Relaxed surfaces of LuRuB2 (Pnma)

Miller indices refer to the conventional cell with roughly a = 5.8 Å, b = 5.2 Å, c = 6.3 Å. A slab's termination, or an adsorbate's site, needn't be the most stable one. Unless it was free, the lattice is the bulk crystal's, which may come from another functional.

A (101) slab with Lu4Ru2 beyond the crystal's formula (B24Lu16Ru14), relaxed in r2SCAN:
54
Lattice="5.2371 0 0 0 8.5258 0 0 0 29.4951" pbc="T T F"
Lu 3.928 0.422 7.655
Lu 1.309 4.931 7.737
Ru 1.309 2.089 7.954
Lu 3.928 3.377 8.987
Ru 3.928 6.346 9.027
Lu 1.309 7.795 9.168
B 0.438 1.593 9.815
B 2.181 1.593 9.815
B 0.437 5.537 10.02
B 2.182 5.537 10.02
Ru 3.928 0.412 10.483
Ru 1.309 3.535 10.495
B 3.048 6.93 10.931
B 4.808 6.93 10.931
B 3.06 2.349 11.218
B 4.796 2.349 11.218
Lu 3.928 4.645 11.859
Lu 1.309 0.479 11.99
Ru 1.309 6.099 12.026
Ru 3.928 1.757 13.193
Lu 3.928 7.385 13.288
Lu 1.309 3.209 13.374
B 0.436 5.522 14.016
B 2.182 5.522 14.016
B 0.439 0.937 14.329
B 2.18 0.937 14.329
Ru 3.928 4.357 14.747
Ru 1.309 7.43 14.748
B 3.057 2.323 15.166
B 4.798 2.323 15.166
B 3.055 6.265 15.479
B 4.801 6.265 15.479
Lu 3.928 0.051 16.122
Lu 1.309 4.402 16.207
Ru 1.309 1.504 16.302
Lu 3.928 2.782 17.505
Ru 3.928 5.687 17.469
Lu 1.309 7.142 17.636
B 0.441 0.912 18.277
B 2.177 0.912 18.277
B 0.429 4.856 18.564
B 2.189 4.856 18.564
Ru 1.309 2.849 19.012
Ru 3.928 8.252 19
B 3.055 6.25 19.475
B 4.8 6.25 19.475
B 3.056 1.668 19.68
B 4.799 1.668 19.68
Lu 3.928 3.991 20.327
Ru 1.309 5.441 20.469
Lu 1.309 8.409 20.508
Ru 3.928 1.171 21.541
Lu 1.309 2.839 21.84
Lu 3.928 6.856 21.758

A (101) slab with Lu6Ru2 beyond the crystal's formula (B48Lu30Ru26), relaxed in r2SCAN:
104
Lattice="5.2371 0 0 0 17.0515 0 0 0 29.4951" pbc="T T F"
Lu 3.928 0.355 7.656
Lu 1.309 13.778 7.749
Lu 1.309 4.816 7.763
Ru 1.309 2.088 7.996
Lu 3.928 3.321 9.015
Lu 3.928 11.914 9.034
Ru 3.928 14.883 8.959
Ru 3.928 6.24 9.058
Lu 1.309 7.825 9.119
Lu 1.309 16.381 9.241
B 0.44 1.607 9.876
B 2.178 1.607 9.876
B 0.473 10.124 9.874
B 2.146 10.124 9.874
B 0.412 5.535 10.05
B 2.206 5.535 10.05
B 0.447 14.093 10.025
B 2.171 14.093 10.025
Ru 3.928 9.009 10.39
Ru 1.309 12.059 10.417
Ru 3.928 0.434 10.515
Ru 1.309 3.559 10.521
B 3.047 6.991 10.897
B 4.808 6.991 10.897
B 3.063 15.45 10.923
B 4.792 15.45 10.923
B 3.064 10.891 11.212
B 4.792 10.891 11.212
B 3.061 2.366 11.262
B 4.795 2.366 11.262
Lu 3.928 4.676 11.872
Lu 3.928 13.19 11.863
Lu 1.309 0.474 12.034
Ru 1.309 6.11 12.023
Lu 1.309 8.961 11.994
Ru 1.309 14.626 12.046
Ru 3.928 1.75 13.217
Ru 3.928 10.27 13.164
Lu 3.928 7.391 13.282
Lu 1.309 11.724 13.344
Lu 3.928 15.907 13.285
Lu 1.309 3.211 13.393
B 0.432 5.522 14.008
B 2.187 5.522 14.008
B 0.427 14.049 14.006
B 2.191 14.049 14.006
B 0.446 9.459 14.309
B 2.173 9.459 14.309
B 0.44 0.946 14.365
B 2.179 0.946 14.365
Ru 1.309 7.42 14.743
Ru 3.928 12.886 14.743
Ru 3.928 4.366 14.752
Ru 1.309 15.952 14.752
B 3.058 10.84 15.13
B 4.797 10.84 15.13
B 3.064 2.328 15.186
B 4.791 2.328 15.186
B 3.05 6.264 15.487
B 4.805 6.264 15.487
B 3.046 14.789 15.49
B 4.81 14.789 15.49
Lu 3.928 8.575 16.102
Lu 3.928 0.062 16.151
Lu 1.309 4.395 16.213
Lu 1.309 12.931 16.21
Ru 1.309 1.517 16.332
Ru 1.309 10.037 16.278
Ru 3.928 14.212 17.449
Lu 3.928 2.825 17.501
Ru 3.928 5.677 17.472
Lu 3.928 11.313 17.461
Lu 1.309 7.11 17.623
Lu 1.309 15.649 17.632
B 0.442 9.421 18.233
B 2.176 9.421 18.233
B 0.445 0.895 18.283
B 2.173 0.895 18.283
B 0.429 4.795 18.599
B 2.19 4.795 18.599
B 0.445 13.388 18.572
B 2.174 13.388 18.572
Ru 3.928 8.227 18.974
Ru 1.309 11.352 18.98
Ru 1.309 2.777 19.105
Ru 3.928 16.779 19.078
B 3.031 6.251 19.446
B 4.825 6.251 19.446
B 3.066 14.745 19.47
B 4.79 14.745 19.47
B 3.091 1.662 19.622
B 4.764 1.662 19.622
B 3.059 10.18 19.619
B 4.797 10.18 19.619
Lu 3.928 12.457 20.254
Lu 3.928 3.962 20.376
Ru 1.309 5.546 20.437
Lu 1.309 8.465 20.48
Ru 1.309 13.955 20.536
Lu 1.309 16.925 20.462
Ru 3.928 9.698 21.499
Lu 3.928 6.971 21.732
Lu 3.928 15.06 21.746
Lu 1.309 11.432 21.84

A (101) slab with Lu8Ru2 beyond the crystal's formula (B48Lu32Ru26), relaxed in r2SCAN:
106
Lattice="8.5258 0 0 0 10.4742 0 0 0 29.4951" pbc="T T F"
Lu 0.299 1.616 7.638
Lu 0.3 6.24 7.64
Lu 5.041 3.929 7.721
Lu 5.143 9.164 7.8
Ru 2.083 3.928 7.94
Ru 6.356 1.301 8.968
Lu 3.406 1.409 9.015
Lu 3.407 6.448 9.018
Ru 6.357 6.555 8.97
Lu 7.859 9.165 9.196
Lu 7.761 3.928 9.304
B 1.575 3.067 9.826
B 1.575 4.789 9.827
B 1.628 8.328 9.841
B 1.628 10.001 9.841
B 5.522 3.052 10.035
B 5.522 4.804 10.036
B 5.58 8.303 10.053
B 5.58 10.026 10.052
Ru 0.44 1.274 10.439
Ru 0.44 6.582 10.44
Ru 3.535 3.929 10.5
Ru 3.54 9.164 10.462
B 6.941 0.439 10.916
B 6.924 2.167 10.924
B 6.926 5.688 10.926
B 6.943 7.418 10.918
B 2.367 0.444 11.204
B 2.35 2.17 11.219
B 2.349 5.685 11.222
B 2.365 7.411 11.207
Lu 4.661 1.309 11.864
Lu 4.659 6.547 11.867
Lu 0.49 3.928 12.001
Ru 6.092 3.928 12.049
Lu 0.445 9.165 12.02
Ru 6.112 9.165 12.064
Ru 1.748 1.311 13.181
Ru 1.75 6.545 13.188
Lu 7.385 1.318 13.276
Lu 7.382 6.537 13.278
Lu 3.211 3.924 13.381
Lu 3.21 9.168 13.351
B 5.525 3.047 14.015
B 5.528 4.807 14.012
B 5.529 8.279 14.007
B 5.527 10.053 14.009
B 0.937 3.057 14.336
B 0.94 4.798 14.335
B 0.953 8.302 14.331
B 0.95 10.029 14.332
Ru 4.353 6.553 14.745
Ru 7.433 9.172 14.744
Ru 4.354 1.303 14.751
Ru 7.434 3.921 14.75
B 2.311 0.445 15.163
B 2.308 2.173 15.164
B 2.321 5.676 15.16
B 2.324 7.417 15.16
B 6.26 0.421 15.486
B 6.257 2.195 15.488
B 6.259 5.667 15.483
B 6.261 7.427 15.481
Lu 0.051 1.306 16.144
Lu 0.05 6.55 16.114
Lu 4.404 3.937 16.217
Lu 4.402 9.156 16.219
Ru 1.511 3.929 16.307
Ru 1.513 9.163 16.314
Ru 5.674 1.309 17.431
Ru 5.694 6.546 17.446
Lu 2.816 1.309 17.476
Lu 2.77 6.546 17.494
Lu 7.127 3.927 17.629
Lu 7.125 9.165 17.631
B 0.895 3.063 18.288
B 0.912 4.789 18.273
B 0.91 8.304 18.276
B 0.894 10.03 18.291
B 4.844 3.056 18.578
B 4.861 4.786 18.57
B 4.862 8.307 18.571
B 4.845 10.036 18.579
Ru 8.246 1.31 19.033
Ru 8.252 6.546 18.995
Ru 2.821 3.893 19.055
Ru 2.82 9.201 19.056
B 6.206 0.448 19.443
B 6.206 2.171 19.442
B 6.264 5.67 19.459
B 6.264 7.422 19.46
B 1.633 0.473 19.654
B 1.633 2.146 19.654
B 1.686 5.685 19.668
B 1.686 7.408 19.669
Lu 4.025 6.546 20.191
Lu 3.928 1.309 20.299
Ru 5.43 3.919 20.525
Lu 8.38 4.026 20.477
Lu 8.381 9.065 20.48
Ru 5.431 9.174 20.527
Ru 1.177 6.547 21.555
Lu 6.643 1.31 21.695
Lu 6.745 6.546 21.774
Lu 2.96 4.235 21.855
Lu 2.962 8.858 21.857

A (101) slab with Lu4Ru2 beyond the crystal's formula (B48Lu28Ru26), relaxed in r2SCAN:
102
Lattice="5.2371 0 0 0 17.0515 0 0 0 29.4951" pbc="T T F"
Lu 3.928 0.588 7.671
Lu 1.309 4.824 7.747
Ru 1.309 2.064 7.954
Lu 3.928 3.384 9.042
Ru 3.928 6.249 9.057
Lu 1.309 7.83 9.115
Lu 3.928 11.927 9.053
Lu 1.309 16.282 9.107
Ru 3.928 14.884 9.166
B 0.442 1.577 9.828
B 2.177 1.577 9.828
B 0.476 10.152 9.866
B 2.143 10.152 9.866
B 0.42 13.981 9.943
B 2.198 13.981 9.943
B 0.417 5.528 10.043
B 2.201 5.528 10.043
Ru 3.928 9.009 10.394
Ru 3.928 0.414 10.51
Ru 1.309 3.534 10.512
Ru 1.309 12.066 10.509
B 3.045 6.991 10.896
B 4.81 6.991 10.896
B 3.01 15.487 10.962
B 4.845 15.487 10.962
B 3.058 2.34 11.242
B 4.798 2.34 11.242
B 3.067 10.878 11.223
B 4.789 10.878 11.223
Lu 3.928 4.667 11.877
Lu 3.928 13.175 11.879
Lu 1.309 0.467 11.985
Ru 1.309 6.105 12.016
Lu 1.309 8.956 11.989
Ru 1.309 14.622 12.012
Ru 3.928 1.755 13.217
Ru 3.928 10.272 13.189
Lu 3.928 7.39 13.286
Lu 1.309 11.732 13.349
Lu 3.928 15.918 13.312
Lu 1.309 3.209 13.379
B 0.433 5.521 14.008
B 2.185 5.521 14.008
B 0.442 14.053 14.013
B 2.177 14.053 14.013
B 0.437 0.938 14.341
B 2.181 0.938 14.341
B 0.439 9.455 14.317
B 2.179 9.455 14.317
Ru 1.309 7.423 14.738
Ru 3.928 12.877 14.727
Ru 3.928 4.364 14.757
Ru 1.309 15.961 14.768
B 3.058 2.331 15.178
B 4.798 2.331 15.178
B 3.056 10.848 15.154
B 4.8 10.848 15.154
B 3.052 6.265 15.488
B 4.804 6.265 15.488
B 3.06 14.785 15.482
B 4.796 14.785 15.482
Lu 3.928 0.055 16.146
Lu 3.928 8.577 16.116
Lu 1.309 4.396 16.209
Lu 1.309 12.92 16.183
Ru 1.309 1.514 16.306
Ru 1.309 10.031 16.278
Lu 3.928 2.831 17.506
Ru 3.928 5.682 17.48
Lu 3.928 11.32 17.51
Ru 3.928 14.216 17.483
Lu 1.309 7.119 17.618
Lu 1.309 15.663 17.616
B 0.448 0.908 18.272
B 2.17 0.908 18.272
B 0.439 9.446 18.254
B 2.18 9.446 18.254
B 0.392 13.351 18.533
B 2.227 13.351 18.533
B 0.427 4.795 18.599
B 2.192 4.795 18.599
Ru 3.928 8.253 18.983
Ru 1.309 11.372 18.985
Ru 3.928 16.772 18.986
Ru 1.309 2.778 19.101
B 3.036 6.258 19.452
B 4.82 6.258 19.452
B 3.094 1.635 19.629
B 4.762 1.635 19.629
B 3.039 14.857 19.552
B 4.817 14.857 19.552
B 3.06 10.21 19.667
B 4.795 10.21 19.667
Ru 1.309 13.954 20.329
Lu 3.928 3.956 20.38
Ru 1.309 5.537 20.438
Lu 3.928 12.556 20.388
Lu 1.309 16.911 20.442
Lu 1.309 8.402 20.453
Ru 3.928 9.722 21.541
Lu 3.928 6.963 21.748
Lu 1.309 11.199 21.824

A (101) slab with Lu2 beyond the crystal's formula (B24Lu14Ru12), relaxed in r2SCAN:
50
Lattice="5.2371 0 0 0 8.5258 0 0 0 29.3136" pbc="T T F"
Lu 1.309 1.138 7.722
Ru 3.928 2.309 8.915
Lu 3.928 7.932 8.973
Lu 1.309 3.941 9.051
B 0.475 6.208 9.828
B 2.144 6.208 9.828
B 0.428 1.636 9.972
B 2.19 1.636 9.972
Ru 3.928 5.097 10.345
Ru 1.309 8.149 10.371
B 3.056 3.064 10.794
B 4.8 3.064 10.794
B 3.062 6.97 11.166
B 4.794 6.97 11.166
Lu 3.928 0.763 11.771
Ru 1.309 2.185 11.95
Lu 1.309 5.023 11.934
Ru 3.928 6.337 13.101
Lu 3.928 3.462 13.19
Lu 1.309 7.797 13.273
B 0.426 1.595 13.91
B 2.193 1.595 13.91
B 0.446 5.536 14.249
B 2.172 5.536 14.249
Ru 3.928 0.442 14.652
Ru 1.309 3.487 14.661
B 3.065 6.919 15.065
B 4.791 6.919 15.065
B 3.044 2.334 15.404
B 4.812 2.334 15.404
Lu 3.928 4.657 16.04
Lu 1.309 0.467 16.123
Ru 1.309 6.117 16.213
Ru 3.928 1.744 17.364
Lu 3.928 7.431 17.379
Lu 1.309 3.165 17.542
B 0.444 5.484 18.148
B 2.175 5.484 18.148
B 0.437 0.865 18.52
B 2.181 0.865 18.52
Ru 3.928 4.306 18.942
Ru 1.309 7.358 18.969
B 3.047 2.292 19.342
B 4.809 2.292 19.342
B 3.093 6.246 19.485
B 4.763 6.246 19.485
Lu 1.309 4.523 20.34
Lu 3.928 8.513 20.263
Ru 1.309 1.62 20.399
Lu 3.928 2.791 21.591

A (101) slab with Lu9Ru5 beyond the crystal's formula (B46Lu32Ru28), relaxed in r2SCAN:
106
Lattice="5.2371 0 0 0 17.0515 0 0 0 29.4951" pbc="T T F"
Lu 3.944 0.399 7.647
Lu 4.104 8.97 7.613
Lu 1.287 4.929 7.738
Lu 1.166 13.375 7.772
Ru 1.302 2.087 7.942
Ru 1.355 10.469 8.155
Lu 3.913 3.362 8.972
Ru 3.961 6.349 9.027
Lu 3.75 11.903 9.026
Ru 3.936 14.831 9.025
Lu 1.382 7.816 9.142
Lu 1.314 16.288 9.154
B 0.434 1.583 9.797
B 2.174 1.583 9.8
B 0.297 10.194 9.779
B 2.197 5.543 10.014
B 0.459 5.556 10.022
B 2.175 14.02 10.013
B 0.439 14.043 10.054
Ru 3.921 0.399 10.466
Ru 1.308 3.531 10.489
Ru 3.945 8.927 10.491
Ru 1.277 12.028 10.558
B 3.03 6.958 10.917
B 4.818 6.951 10.916
B 3.038 15.44 10.92
B 4.804 15.445 10.923
B 3.059 2.342 11.203
B 4.791 2.344 11.202
B 4.771 10.858 11.225
B 3.02 10.87 11.323
Lu 3.923 4.641 11.847
Lu 3.923 13.169 11.884
Lu 1.303 0.475 11.972
Ru 1.294 6.108 12.031
Lu 1.312 9.004 11.974
Ru 1.303 14.628 12.036
Ru 3.924 1.765 13.193
Ru 3.911 10.289 13.221
Lu 3.936 7.38 13.29
Lu 3.923 15.908 13.281
Lu 1.31 3.214 13.362
Lu 1.302 11.738 13.395
B 0.439 5.527 14.016
B 2.184 5.522 14.021
B 2.181 14.049 14.024
B 0.44 14.052 14.024
B 0.436 0.938 14.311
B 2.181 0.937 14.307
B 0.433 9.458 14.33
B 2.186 9.459 14.334
Ru 1.314 7.439 14.741
Ru 1.307 15.973 14.739
Ru 3.923 4.347 14.754
Ru 3.931 12.865 14.757
B 3.051 2.327 15.161
B 4.804 2.329 15.165
B 3.056 10.849 15.188
B 4.801 10.848 15.184
B 3.053 6.265 15.474
B 4.798 6.259 15.479
B 3.056 14.789 15.472
B 4.798 14.786 15.471
Lu 3.935 0.048 16.1
Lu 3.927 8.572 16.134
Lu 1.301 4.407 16.206
Lu 1.315 12.93 16.214
Ru 1.326 1.498 16.274
Ru 1.313 10.022 16.302
Lu 3.925 2.782 17.521
Ru 3.944 5.679 17.464
Lu 3.934 11.311 17.523
Ru 3.934 14.21 17.459
Lu 1.314 7.146 17.648
Lu 1.315 15.669 17.611
B 2.217 0.916 18.173
B 0.467 0.929 18.27
B 0.446 9.442 18.293
B 2.179 9.444 18.292
B 0.419 4.835 18.579
B 2.207 4.829 18.578
B 0.433 13.393 18.572
B 2.199 13.398 18.575
Ru 3.96 16.81 18.937
Ru 1.292 2.859 19.004
Ru 3.929 8.256 19.006
Ru 1.316 11.388 19.029
B 4.798 14.795 19.441
B 3.04 6.244 19.481
B 4.778 6.231 19.473
B 3.062 14.818 19.482
B 4.94 1.593 19.717
B 3.063 10.204 19.696
B 4.804 10.203 19.698
Lu 3.923 12.55 20.341
Lu 3.855 3.97 20.354
Ru 1.276 5.438 20.468
Lu 1.324 8.424 20.523
Ru 1.301 14.007 20.47
Lu 1.487 16.935 20.469
Ru 3.882 1.317 21.34
Ru 3.935 9.699 21.554
Lu 4.071 15.463 21.723
Lu 3.95 6.857 21.757
Lu 1.293 11.388 21.848
Lu 1.133 2.816 21.882
